Relaxed structures from a DFT study of the (413) twin boundary in C11b WSi2

They can include metastable forms and reference structures, such as a clean host or a free molecule. Learned potentials proposed many of the starting structures, and made any amorphous part.

One form of the boundary (72 Si and 36 W atoms), relaxed in r2SCAN:
108
Lattice="4.5146 0 0 -1.197 11.9466 0 0 0 28.1711" pbc="T T T"
Si 0.277 2.273 0.239
Si 1.38 6.279 0.182
W 2.48 10.258 0.251
Si 3.625 5.192 0.92
W 2.541 1.204 1
Si 0.215 9.204 1.068
W 1.389 4.113 1.635
Si 0.288 0.115 1.792
Si 2.446 8.138 1.813
W 0.195 6.961 2.328
Si 3.654 3.075 2.421
Si 1.383 10.964 2.668
Si 2.46 5.964 3.115
Si 1.375 2.066 3.257
W -0.928 9.922 3.278
Si 0.266 4.939 3.836
W 3.64 1.086 3.949
W 2.554 3.918 4.59
Si 0.158 7.803 4.606
Si 0.158 11.832 4.688
Si 2.04 9.134 5.259
Si 0.381 3.161 5.568
Si 3.014 5.858 6.14
Si 3.014 1.829 6.222
W -0.301 9.892 6.237
W 0.784 7.059 6.879
Si 1.925 10.912 6.991
W 1.928 3.949 7.55
Si 3.034 8.039 7.571
Si -0.396 11.937 7.712
Si -0.276 4.99 8.159
Si 0.798 9.049 8.406
W 3.05 0.988 8.5
Si 0.788 2.165 9.014
Si 1.947 6.088 9.036
W 3.048 10.086 9.193
Si 3.071 3.231 9.759
W -0.315 7.177 9.827
Si 0.769 11.165 9.907
Si 4.235 0.306 10.645
W 0.822 4.285 10.576
Si 1.936 8.246 10.588
Si 3.08 5.343 11.295
W 1.96 1.387 11.356
Si -0.341 9.325 11.356
Si 0.8 6.419 12.044
Si 4.225 2.459 12.086
W 1.914 10.417 12.117
Si 1.949 3.515 12.827
W 3.063 7.503 12.796
Si -0.339 11.501 12.869
Si 3.094 0.63 13.617
W -0.301 4.587 13.557
Si 0.803 8.595 13.557
W 0.837 1.689 14.337
Si 1.938 5.667 14.268
Si 3.04 9.674 14.325
Si -0.307 6.755 15.006
W 0.777 10.743 15.086
Si 3.102 2.742 15.154
W 1.928 7.834 15.72
Si 0.871 3.809 15.898
Si 3.03 11.832 15.877
W 3.123 4.985 16.413
Si -0.336 8.871 16.506
Si 1.934 0.983 16.753
Si 0.857 5.983 17.201
Si 1.942 9.881 17.342
W 4.246 2.024 17.363
Si 3.052 7.008 17.922
W -0.323 10.861 18.034
Si 3.159 4.144 18.691
W 0.763 8.028 18.676
Si 3.16 0.115 18.773
Si 1.277 2.813 19.345
Si 2.936 8.786 19.654
Si 0.304 6.088 20.225
W 3.619 2.055 20.323
Si 0.303 10.117 20.307
W 2.533 4.888 20.964
Si 1.393 1.035 21.077
W 1.39 7.998 21.635
Si 0.283 3.907 21.656
Si 3.713 0.01 21.798
Si 3.593 6.956 22.245
Si 2.519 2.898 22.492
W 0.267 10.959 22.585
Si 1.371 5.858 23.121
Si 2.53 9.782 23.1
W 0.27 1.861 23.278
Si 0.246 8.715 23.845
W 3.633 4.77 23.913
Si 2.549 0.781 23.993
Si 1.382 3.7 24.674
W 2.496 7.662 24.662
Si -0.918 11.641 24.731
Si 3.659 2.622 25.441
Si 0.238 6.603 25.381
W 1.358 10.56 25.442
Si 2.517 5.528 26.129
W 1.404 1.53 26.203
Si -0.907 9.488 26.171
W 0.255 4.443 26.881
Si 1.369 8.432 26.913
Si 3.656 0.446 26.955
Si 2.515 3.351 27.643
W 3.619 7.36 27.642
Si 0.224 11.317 27.703

One form of the boundary (64 Si and 32 W atoms), relaxed in r2SCAN:
96
Lattice="4.5146 0 0 -1.197 11.9466 0 0 0 24.2863" pbc="T T T"
W 3.487 0.561 0.33
Si 0.094 4.556 0.357
Si 1.184 8.53 0.359
W 2.347 3.466 1.087
Si 3.457 7.474 1.105
Si 0.032 11.419 1.086
W 1.191 6.39 1.843
Si 2.318 10.358 1.848
Si 0.104 2.391 1.861
Si 2.377 1.298 2.536
Si 3.456 5.301 2.566
W 0.048 9.3 2.575
W 0.128 0.242 3.338
Si 1.239 4.229 3.348
Si 2.296 8.236 3.364
W 3.536 3.112 4.029
Si -0.026 7.202 4.143
Si 1.157 11.118 4.099
W 2.249 6.051 4.737
Si 1.334 2.046 4.75
Si 3.467 9.948 4.957
Si 3.487 0.985 5.505
Si -0.102 5.057 5.464
W 1.165 9.014 5.53
W 1.255 0.051 6.368
Si 0.148 2.887 6.596
Si 2.175 4.419 6.793
Si 1.015 6.787 6.761
Si 2.252 10.756 6.953
W 3.245 7.806 7.323
Si 3.098 1.064 8.08
W -0.149 4.938 8.107
Si 0.917 8.924 8.069
W 0.901 1.994 8.829
Si 2.136 6.005 8.797
Si 3.306 9.922 8.843
Si 3.186 3.117 9.495
Si -0.146 7.075 9.529
W 0.977 11.046 9.488
Si 4.416 0.181 10.187
Si 0.986 4.149 10.219
W 2.115 8.168 10.269
Si 2.126 1.272 10.998
W 3.242 5.256 11.023
Si -0.14 9.224 11.044
W -0.135 2.336 11.742
Si 2.088 10.319 11.733
Si 0.996 6.302 11.772
Si 2.134 3.416 12.502
Si 3.223 7.391 12.5
W -0.169 11.386 12.473
Si 3.285 0.527 13.23
Si -0.139 4.472 13.248
W 0.97 8.481 13.23
Si 1 1.589 13.991
W 2.126 5.557 13.986
Si 3.214 9.555 14.004
W 3.269 2.647 14.718
Si -0.138 6.645 14.709
Si 0.941 10.648 14.679
Si 1.022 3.71 15.508
Si 2.079 7.718 15.491
W 3.19 11.705 15.481
Si 2.161 0.829 16.242
W -0.219 8.834 16.172
Si 3.343 4.745 16.286
W 1.069 5.895 16.88
Si 1.984 9.901 16.893
Si -0.149 1.999 17.1
Si 3.42 6.889 17.607
Si -0.169 10.961 17.648
W 2.153 2.933 17.674
W 2.063 11.895 18.512
Si 3.169 9.06 18.74
Si 2.303 5.16 18.904
Si 1.143 7.528 18.936
Si 1.066 1.19 19.096
W 0.072 4.141 19.466
Si 2.4 3.022 20.212
W 3.467 7.008 20.25
Si 0.219 10.883 20.223
Si 1.182 5.941 20.94
Si 0.011 2.025 20.986
W 2.416 9.953 20.972
W 2.341 0.9 21.631
Si 0.132 8.829 21.639
Si 3.464 4.871 21.672
Si -1.099 11.766 22.33
W 1.203 3.778 22.412
Si 2.332 7.798 22.362
Si 1.192 10.674 23.141
Si 3.458 2.723 23.187
W 0.076 6.69 23.166
Si 1.229 1.627 23.876
Si 2.322 5.644 23.915
W 3.452 9.611 23.885

One form of the boundary (72 Si and 36 W atoms), relaxed in r2SCAN:
108
Lattice="4.5146 0 0 -1.197 11.9466 0 0 0 28.2577" pbc="T T T"
Si 0.265 2.288 0.195
Si 1.384 6.283 0.191
W 2.489 10.257 0.203
W 2.517 1.215 0.933
Si 3.627 5.201 0.929
Si 0.235 9.166 1
W 1.382 4.108 1.625
Si 0.272 0.125 1.705
Si 2.492 8.154 1.812
Si 3.612 3.039 2.432
W 0.234 6.973 2.374
Si 1.359 11.004 2.425
Si 1.312 2.015 3.182
Si 2.484 5.981 3.195
W -0.816 9.945 3.216
Si 0.247 4.862 3.728
W 3.521 0.927 3.861
W 2.504 3.851 4.596
Si 0.284 7.842 4.657
Si 1.163 0.044 4.798
Si 1.804 10.254 4.767
Si 0.146 4.281 6.031
Si 2.821 6.017 6.001
Si 3.14 1.869 6.141
W -0.351 9.825 6.202
W 0.665 6.901 6.938
Si 1.905 10.835 7.071
Si 0.825 0.008 7.604
W 2.04 3.972 7.583
Si 2.97 7.989 7.616
W 3.089 0.999 8.425
Si -0.3 5.031 8.374
Si 0.756 9.012 8.366
Si 0.833 2.181 8.987
Si 1.931 6.099 9.093
W 3.04 10.082 9.173
Si 3.091 3.193 9.799
W -0.339 7.188 9.866
Si 0.772 11.175 9.87
Si 4.24 0.31 10.608
W 0.831 4.284 10.596
Si 1.924 8.261 10.603
W 1.969 1.384 11.339
Si 3.085 5.34 11.344
Si -0.346 9.326 11.362
Si 4.229 2.462 12.083
Si 0.798 6.418 12.082
W 1.915 10.419 12.1
Si 1.945 3.511 12.844
W 3.061 7.501 12.828
Si -0.336 11.502 12.845
Si 3.089 0.633 13.584
W -0.31 4.589 13.588
Si 0.808 8.593 13.566
W 0.828 1.689 14.332
Si 1.933 5.664 14.319
Si 3.053 9.659 14.324
Si 3.082 2.78 15.129
Si -0.31 6.745 15.058
W 0.801 10.732 15.061
W 1.936 7.838 15.754
Si 3.046 11.821 15.834
Si 0.826 3.792 15.941
W 3.084 4.974 16.502
Si 1.958 0.942 16.554
Si -0.295 8.908 16.561
W 4.134 2.001 17.345
Si 0.834 5.966 17.324
Si 2.006 9.931 17.311
Si 3.071 7.085 17.857
W -0.203 11.019 17.989
W 0.813 8.095 18.725
Si 3.033 4.105 18.786
Si 1.513 1.693 18.896
Si 2.155 11.903 18.927
Si 0.496 5.929 20.13
Si 3.172 7.666 20.16
W 3.669 2.122 20.331
Si 0.177 10.078 20.27
W 2.653 5.046 21.067
Si 1.412 1.112 21.199
Si 0.347 3.958 21.745
W 1.278 7.975 21.712
Si 2.492 11.939 21.733
Si 2.561 2.935 22.495
Si 3.617 6.916 22.503
W 0.228 10.947 22.554
Si 2.484 9.765 23.116
Si 1.387 5.848 23.222
W 0.277 1.865 23.302
Si 0.226 8.754 23.928
Si 2.546 0.772 23.999
W 3.657 4.758 23.995
Si 1.394 3.686 24.732
W 2.487 7.663 24.724
Si -0.923 11.637 24.737
Si 3.663 2.62 25.49
Si 0.233 6.607 25.472
W 1.348 10.562 25.468
W 1.402 1.528 26.228
Si 2.519 5.529 26.211
Si -0.911 9.485 26.212
Si 3.654 0.445 26.974
W 0.257 4.446 26.957
Si 1.373 8.435 26.973
Si 2.51 3.353 27.695
W 3.628 7.358 27.717
Si 0.229 11.313 27.713

One form of the boundary (64 Si and 32 W atoms), relaxed in r2SCAN:
96
Lattice="4.5146 0 0 -1.197 11.9466 0 0 0 24.2855" pbc="T T T"
Si -0.123 3.417 0.103
Si 0.966 7.391 0.105
W 2.089 11.386 0.132
Si 3.254 6.303 0.833
W 2.123 2.336 0.863
Si -0.168 10.32 0.873
Si 4.384 1.272 1.607
W 0.985 5.257 1.582
Si 2.117 9.224 1.561
W -0.142 8.169 2.336
Si 2.16 0.181 2.419
Si 3.244 4.149 2.387
Si 0.929 3.117 3.11
Si 2.111 7.076 3.077
W 3.234 11.047 3.118
W 3.159 1.994 3.777
Si -0.121 6.006 3.808
Si 1.049 9.922 3.763
Si 0.842 1.064 4.526
W 2.109 4.939 4.498
Si 3.175 8.924 4.536
W 0.988 7.806 5.282
Si -0.005 10.756 5.653
Si -0.083 4.418 5.811
Si 3.273 6.787 5.844
Si 2.403 2.887 6.009
W 3.512 0.05 6.237
Si 1.229 0.984 7.101
Si 2.155 5.057 7.141
W 3.422 9.013 7.075
Si 1.209 9.947 7.648
Si 3.59 2.045 7.854
W -0.008 6.051 7.868
Si 2.231 7.202 8.462
Si -1.101 11.117 8.507
W 1.278 3.112 8.576
Si 0.038 8.236 9.241
W 2.384 0.242 9.267
Si 3.496 4.229 9.257
Si 1.198 5.301 10.039
W 2.305 9.3 10.03
Si 0.119 1.298 10.069
Si 2.36 2.391 10.744
W 3.448 6.389 10.762
Si 0.06 10.357 10.757
W 0.09 3.465 11.518
Si 1.199 7.474 11.5
Si 2.289 11.419 11.519
Si 2.351 4.556 12.248
Si 3.441 8.53 12.246
W 1.229 0.561 12.275
Si 3.486 1.627 13.015
Si 0.064 5.644 12.976
W 1.194 9.611 13.006
Si 1.2 2.723 13.704
W 2.332 6.69 13.725
Si -1.066 10.674 13.75
W 3.46 3.778 14.479
Si 0.074 7.798 14.529
Si 1.158 11.765 14.561
Si 1.206 4.871 15.219
W 0.083 0.9 15.26
Si 2.388 8.829 15.253
Si 2.268 2.024 15.905
W 0.158 9.952 15.92
Si 3.439 5.941 15.951
W 1.209 7.008 16.641
Si 0.143 3.022 16.678
Si 2.476 10.883 16.668
W 2.33 4.14 17.425
Si 3.323 1.191 17.795
Si 0.045 5.159 17.986
Si 3.401 7.529 17.954
Si 0.915 9.06 18.151
W -0.194 11.897 18.38
W -0.104 2.933 19.217
Si 2.089 10.962 19.243
Si 1.163 6.889 19.284
Si 2.108 1.999 19.791
W 3.326 5.896 20.011
Si -0.272 9.902 19.997
Si 4.418 0.829 20.649
Si 1.086 4.745 20.604
W 2.039 8.835 20.719
Si 3.279 3.711 21.383
Si -0.178 7.718 21.4
W 0.933 11.705 21.41
W 1.012 2.647 22.173
Si 2.12 6.646 22.182
Si 3.199 10.649 22.212
Si 3.257 1.589 22.9
W -0.131 5.557 22.905
Si 0.957 9.556 22.886
Si 2.119 4.473 23.642
Si 1.029 0.528 23.661
W 3.228 8.481 23.661

One form of the boundary (132 Si and 66 W atoms), relaxed in r2SCAN:
198
Lattice="9.0292 0 0 3.3176 11.9466 0 0 0 25.4504" pbc="T T T"
Si 1.918 3.652 0.09
Si 6.43 3.651 0.084
W 3.02 7.617 0.056
W 7.545 7.612 0.087
Si 4.139 11.604 0.103
Si 8.65 11.614 0.113
Si 4.182 2.586 0.85
Si 5.298 6.523 0.788
Si 9.81 6.529 0.803
Si 8.699 2.588 0.856
W 6.403 10.526 0.865
W 10.915 10.531 0.864
W 1.911 1.505 1.593
W 6.43 1.506 1.6
Si 3.048 5.471 1.564
Si 7.567 5.47 1.574
Si 4.151 9.441 1.576
Si 8.664 9.435 1.584
Si 4.164 0.454 2.345
W 5.302 4.403 2.336
W 9.814 4.402 2.326
Si 6.422 8.354 2.319
Si 10.929 8.357 2.307
Si 8.682 0.466 2.35
W 4.181 7.28 3
W 8.692 7.275 3.034
Si 3.029 3.33 3.098
Si 7.547 3.323 3.115
Si 5.278 11.273 3.083
Si 9.799 11.272 3.085
Si 1.916 6.188 3.822
Si 6.438 6.202 3.807
W 3.026 10.191 3.798
W 7.545 10.171 3.806
Si 5.264 2.332 3.872
Si 0.766 2.36 3.929
W 3.012 1.21 4.502
W 7.512 1.21 4.554
Si 4.135 5.173 4.603
Si 8.648 5.17 4.645
Si 5.294 9.138 4.615
Si 9.799 9.142 4.634
Si 0.672 0.202 5.087
Si 5.182 0.174 5.073
Si 3.097 7.998 5.083
W 1.884 4.168 5.329
Si 7.627 7.981 5.25
W 6.37 4.085 5.383
W 5.386 6.972 5.964
W 9.874 6.993 5.987
Si 3.986 2.945 6.127
Si 8.541 2.968 6.224
Si 7.028 10.488 6.24
Si 11.414 10.558 6.216
Si 7.657 6.26 7.019
Si 4.94 11.505 7.049
Si 9.39 11.696 7.157
Si 3.053 7.456 7.311
Si 9.616 4.779 7.526
W 3.797 0.799 7.608
W 8.315 0.762 7.619
W 6.127 2.417 7.65
Si 5.479 4.949 7.622
Si 5.746 8.832 7.616
Si 10.121 8.935 7.581
Si 2.966 4.864 7.79
Si 1.537 1.835 8.318
W 3.539 9.86 8.449
W 8.061 9.954 8.512
W 9.203 6.923 9.025
Si 3.796 2.851 9.098
Si 8.213 2.911 9.121
W 4.653 6.886 9.052
Si 5.859 10.904 9.243
Si 10.396 10.918 9.233
Si 7.012 7.888 9.674
W 1.441 3.964 9.799
Si 2.448 7.942 9.812
Si 0.318 0.053 9.881
Si 4.858 0.095 9.858
W 5.946 3.95 9.917
Si 8.155 5.124 10.486
W 2.582 1.104 10.628
W 7.11 1.095 10.637
Si 3.662 5.087 10.558
Si 4.754 9.028 10.592
Si 9.25 9.042 10.584
Si 10.403 6.144 11.23
Si 4.846 2.186 11.334
Si 9.35 2.181 11.326
Si 5.906 6.153 11.263
W 7.022 10.131 11.375
W 11.546 10.122 11.368
Si 2.558 3.252 12.068
Si 7.086 3.255 12.071
W 3.645 7.225 12.069
W 8.157 7.234 12.066
Si 4.776 11.202 12.113
Si 9.295 11.206 12.112
Si 3.697 0.333 12.838
Si 8.208 0.343 12.828
W 4.802 4.335 12.813
W 9.327 4.329 12.781
Si 5.917 8.296 12.81
Si 10.429 8.294 12.815
Si 2.537 5.417 13.528
Si 7.049 5.423 13.513
W 1.432 1.416 13.589
W 5.944 1.421 13.59
Si 3.648 9.358 13.581
Si 8.165 9.361 13.575
Si 3.683 2.511 14.309
Si 8.196 2.505 14.301
Si 4.78 6.476 14.299
Si 9.298 6.475 14.289
W 5.916 10.441 14.325
W 10.436 10.441 14.318
Si 1.418 3.589 15.032
Si 5.925 3.592 15.044
W 2.533 7.545 15.051
W 7.045 7.544 15.061
Si 3.665 11.481 15.075
Si 8.182 11.493 15.07
W 8.166 4.666 15.725
Si 2.547 0.675 15.81
Si 7.069 0.673 15.808
W 3.654 4.672 15.76
Si 4.8 8.624 15.84
Si 9.318 8.617 15.823
W 4.802 1.775 16.531
W 9.321 1.756 16.524
Si 5.909 5.744 16.532
Si 10.431 5.759 16.547
Si 7.082 9.615 16.597
Si 11.58 9.587 16.654
W 9.335 10.737 17.228
Si 7.052 2.808 17.34
Si 8.212 6.773 17.328
W 4.835 10.736 17.279
Si 2.548 2.805 17.359
Si 3.699 6.777 17.371
Si 9.25 3.949 17.808
Si 11.675 11.744 17.812
Si 7.165 11.772 17.799
Si 4.72 3.966 17.976
W 10.463 7.779 18.054
W 5.977 7.862 18.108
W 2.473 4.953 18.713
W 6.961 4.975 18.69
Si 0.933 1.388 18.941
Si 3.806 8.979 18.949
Si 8.361 9.002 18.852
Si 5.319 1.458 18.966
Si 4.69 5.687 19.744
Si 7.407 0.442 19.774
Si 2.957 0.251 19.883
Si 9.294 4.491 20.036
Si 2.226 3.011 20.306
Si 6.601 3.114 20.341
Si 6.868 6.998 20.347
Si 2.73 7.168 20.251
W 8.549 11.148 20.333
W 4.032 11.184 20.344
W 6.22 9.53 20.375
Si 9.381 7.082 20.515
Si 10.81 10.112 21.043
W 4.286 1.993 21.237
W 8.807 2.087 21.175
W 3.144 5.023 21.75
W 7.694 5.06 21.778
Si 4.134 9.036 21.846
Si 8.55 9.095 21.823
Si 1.951 1.028 21.958
Si 6.488 1.042 21.968
Si 5.335 4.059 22.399
Si 9.899 4.004 22.537
W 10.906 7.983 22.525
W 6.4 7.996 22.643
Si 7.488 11.852 22.583
Si 12.028 11.894 22.606
Si 4.192 6.823 23.211
Si 3.097 2.904 23.309
Si 7.593 2.919 23.318
Si 8.685 6.859 23.283
W 9.765 10.842 23.353
W 5.237 10.851 23.362
Si 1.944 5.803 23.955
Si 6.441 5.794 23.988
W 0.801 1.825 24.093
W 5.324 1.816 24.1
Si 2.997 9.765 24.051
Si 7.501 9.761 24.059
Si 3.052 0.74 24.837
Si 7.571 0.744 24.839
W 4.19 4.712 24.792
W 8.702 4.722 24.795
Si 5.261 8.692 24.797
Si 9.789 8.695 24.793

One form of the boundary (64 Si and 32 W atoms), relaxed in r2SCAN:
96
Lattice="4.5146 0 0 -1.197 11.9466 0 0 0 25.0242" pbc="T T T"
Si 0.311 2.557 0.333
Si 1.372 6.543 0.397
W 2.526 10.521 0.364
W 2.572 1.48 1.068
Si 3.657 5.455 1.112
Si 0.256 9.432 1.095
Si 0.32 0.414 1.81
W 1.408 4.392 1.874
Si 2.524 8.364 1.872
Si 3.656 3.324 2.635
W 0.26 7.281 2.588
Si 1.364 11.295 2.592
Si 1.418 2.222 3.32
W -0.886 10.217 3.316
Si 2.516 6.21 3.383
W 3.705 1.138 3.968
Si 1.328 9.094 4
Si 0.247 5.147 4.139
Si 1.527 0.257 4.861
W 2.476 4.019 4.853
Si 3.557 8.37 5.127
Si 0.115 2.875 5.527
W 1.28 7.072 5.533
Si 2.942 11.013 5.557
Si 3.543 5.949 6.154
W 3.042 1.037 6.855
Si 0.569 8.813 7.122
Si 0.835 1.989 7.638
Si 1.837 5.678 7.736
W 2.873 9.756 7.676
Si 0.667 11.009 8.289
Si 3.069 3.009 8.422
W -0.321 6.846 8.474
Si 4.158 0.082 9.007
Si 1.914 7.931 9.144
W 0.821 3.981 9.277
W 1.925 1.1 9.9
Si 3.08 5.064 9.907
Si -0.376 9.062 9.86
Si 4.178 2.159 10.644
W 1.869 10.157 10.593
Si 0.802 6.159 10.668
Si -0.394 11.231 11.335
Si 1.934 3.25 11.392
W 3.05 7.247 11.411
Si 3.042 0.34 12.099
Si 0.787 8.323 12.123
W -0.319 4.331 12.157
Si 3.006 9.39 12.845
W 0.792 1.425 12.876
Si 1.945 5.403 12.909
Si 3.061 2.514 13.607
Si -0.339 6.491 13.624
W 0.745 10.466 13.58
Si 2.998 11.532 14.322
Si 0.793 3.583 14.384
W 1.909 7.554 14.386
Si 1.954 0.652 15.104
W 3.057 4.665 15.1
Si -0.338 8.623 15.147
W 4.203 1.73 15.828
Si 1.899 9.725 15.832
Si 0.801 5.737 15.895
Si 1.99 2.853 16.512
W -0.388 10.809 16.48
Si 3.071 6.8 16.651
W 0.842 7.928 17.365
Si 1.791 11.69 17.373
Si -0.24 3.576 17.639
W 2.037 4.874 18.045
Si 3.202 9.071 18.039
Si 0.376 0.933 18.069
Si -0.225 5.998 18.666
W 0.276 10.909 19.367
Si 2.748 3.134 19.635
Si 2.483 9.957 20.15
W 0.444 2.191 20.188
Si 1.481 6.268 20.248
Si 2.65 0.937 20.801
Si 0.249 8.938 20.934
W 3.638 5.1 20.986
Si -0.84 11.865 21.519
Si 1.404 4.015 21.656
W 2.497 7.965 21.79
Si 3.694 2.885 22.372
Si 0.238 6.882 22.419
W 1.393 10.846 22.412
W 1.448 1.789 23.105
Si 2.516 5.788 23.18
Si -0.861 9.788 23.156
Si 3.711 0.715 23.847
W 0.268 4.7 23.924
Si 1.384 8.696 23.904
Si 2.531 3.624 24.635
Si 0.276 11.607 24.611
W 3.637 7.615 24.669

The cleaved cell (64 Si and 32 W atoms, net moment 0.5 μB), relaxed in r2SCAN:
96
Lattice="4.5146 0 0 -1.197 11.9466 0 0 0 37.2863" pbc="T T F"
Si -0.128 2.851 6.295
Si 0.932 6.968 6.411
Si 2.082 3.832 7.136
W 3.181 7.779 7.192
Si 0.976 8.948 7.835
W -0.142 4.943 7.863
Si 3.202 1.04 7.967
Si 2.103 6.018 8.516
Si 3.2 9.936 8.518
W 0.976 2.05 8.619
Si 3.248 3.144 9.337
Si -0.15 7.088 9.316
W 0.986 11.059 9.306
Si 4.443 0.172 9.968
Si 0.987 4.189 10.033
W 2.102 8.157 10.086
Si 2.153 1.284 10.797
W 3.248 5.265 10.815
Si -0.158 9.24 10.788
Si 2.082 10.324 11.495
W -0.107 2.355 11.555
Si 0.991 6.327 11.561
Si 2.149 3.43 12.304
Si 3.224 7.411 12.29
W -0.163 11.4 12.266
Si 3.299 0.533 13.021
Si -0.132 4.489 13.045
W 0.965 8.497 13.03
Si 1.011 1.598 13.784
W 2.132 5.572 13.778
Si 3.216 9.57 13.786
W 3.279 2.658 14.523
Si -0.133 6.662 14.497
Si 0.945 10.662 14.466
Si 1.031 3.722 15.3
Si 2.081 7.732 15.274
W 3.197 11.717 15.276
Si 2.168 0.84 16.037
W -0.216 8.849 15.972
Si 3.351 4.76 16.073
W 1.075 5.907 16.668
Si 1.991 9.919 16.679
Si -0.141 2.014 16.892
Si 3.426 6.898 17.39
Si -0.165 10.977 17.439
W 2.161 2.952 17.474
W 2.07 11.908 18.302
Si 3.176 9.06 18.525
Si 2.311 5.175 18.689
Si 1.145 7.537 18.714
Si 1.072 1.206 18.888
W 0.087 4.128 19.248
Si 2.412 3.025 20.016
W 3.477 6.999 20.03
Si 0.231 10.896 20.015
Si 1.191 5.937 20.723
W 2.433 9.956 20.75
Si 0.024 2.026 20.787
W 2.351 0.905 21.419
Si 0.148 8.827 21.415
Si 3.473 4.868 21.461
Si 2.344 7.794 22.141
Si -1.087 11.772 22.125
W 1.214 3.782 22.205
W 0.088 6.688 22.947
Si 1.203 10.678 22.921
Si 3.466 2.734 22.989
Si 1.236 1.641 23.677
Si 2.333 5.638 23.704
W 3.471 9.608 23.659
W 3.494 0.571 24.392
Si 1.205 8.515 24.409
Si 0.097 4.562 24.453
Si 0.047 11.438 25.145
W 2.35 3.477 25.181
Si 3.466 7.46 25.172
W 1.202 6.389 25.909
Si 2.319 10.351 25.878
Si 0.092 2.415 25.951
W 0.062 9.287 26.607
Si 2.362 1.328 26.651
Si 3.464 5.323 26.696
W 0.112 0.244 27.334
Si 2.331 8.197 27.432
Si 1.226 4.219 27.511
W 3.488 3.122 28.136
Si 1.186 11.116 28.095
Si 0.01 7.191 28.229
W 2.257 6.065 28.807
Si 1.182 2.015 28.925
Si 3.417 9.998 28.883
Si -0.012 5.063 29.523
W 1.207 9.07 29.483
Si 3.485 1.002 29.594
W -0.015 11.777 30.218
Si 2.252 10.943 30.991
